Relaxed crystal structures

Fe2O(AsO4) (I41/amd), relaxed in r2SCANh:
{"group": "I4_1/amd", "origin": 2, "cell": {"a": 5.513, "c": 12.642}, "sites": [["Fe", "8c", 0, 0, 0], ["As", "4b", 0, 0.25, 0.375], ["O", "4a", 0, 0.75, 0.125], ["O", "16h", 0, 0.0035, 0.6971]]}
